Relaxed crystal structures

Ni2PdBr6 (P-31m), relaxed in r2SCAN+rVV10:
{"group": "P-31m", "cell": {"a": 6.416, "c": 6.034}, "sites": [["Pd", "1a", 0, 0, 0], ["Ni", "2c", "1/3", "2/3", 0], ["Br", "6k", 0.3447, 0, 0.2378]]}

Ni2PdBr6 (C2/m), relaxed in r2SCAN+rVV10:
{"group": "C2/m", "cell": {"a": 19.262, "b": 3.69, "c": 6.081, "beta": 90.16}, "sites": [["Pd", "2a", 0, 0, 0], ["Ni", "4i", 0.332, 0, 0.0014], ["Br", "4i", 0.1155, 0, 0.2344], ["Br", "4i", 0.7774, 0, 0.232], ["Br", "4i", 0.4394, 0, 0.2432]]}

Ni2PdI6 (P-31m), relaxed in r2SCAN+rVV10:
{"group": "P-31m", "cell": {"a": 6.893, "c": 6.485}, "sites": [["Pd", "1a", 0, 0, 0], ["Ni", "2c", "1/3", "2/3", 0], ["I", "6k", 0.3412, 0, 0.2375]]}

Ni2PdBr6 (P-3m1), relaxed in r2SCAN+rVV10:
{"group": "P-3m1", "cell": {"a": 3.693, "c": 18.22}, "sites": [["Pd", "1a", 0, 0, 0], ["Ni", "2c", 0, 0, 0.3349], ["Br", "2d", "1/3", "2/3", 0.0848], ["Br", "2d", "1/3", "2/3", 0.4117], ["Br", "2d", "2/3", "1/3", 0.258]]}

Ni2PdBr6 (C2/m), relaxed in r2SCAN+rVV10:
{"group": "C2/m", "cell": {"a": 6.412, "b": 11.109, "c": 6.421, "beta": 109.44}, "sites": [["Pd", "2a", 0, 0, 0], ["Ni", "4g", 0, 0.3334, 0], ["Br", "4i", 0.7342, 0, 0.2377], ["Br", "8j", 0.2514, 0.1725, 0.2369]]}

Ni2PdBr6 (P2/m), relaxed in r2SCAN+rVV10:
{"group": "P2/m", "cell": {"a": 12.71, "b": 3.607, "c": 9.961, "beta": 102.29}, "sites": [["Ni", "1a", 0, 0, 0], ["Ni", "1d", 0.5, 0, 0], ["Ni", "2n", 0.2497, 0.5, 0.0029], ["Pd", "1c", 0, 0, 0.5], ["Pd", "1h", 0.5, 0.5, 0.5], ["Br", "2m", 0.1896, 0, 0.1484], ["Br", "2n", 0.4415, 0.5, 0.1473], ["Br", "2m", 0.6914, 0, 0.1433], ["Br", "2n", 0.9396, 0.5, 0.1445], ["Br", "2n", 0.1307, 0.5, 0.4993], ["Br", "2m", 0.6299, 0, 0.4977]]}
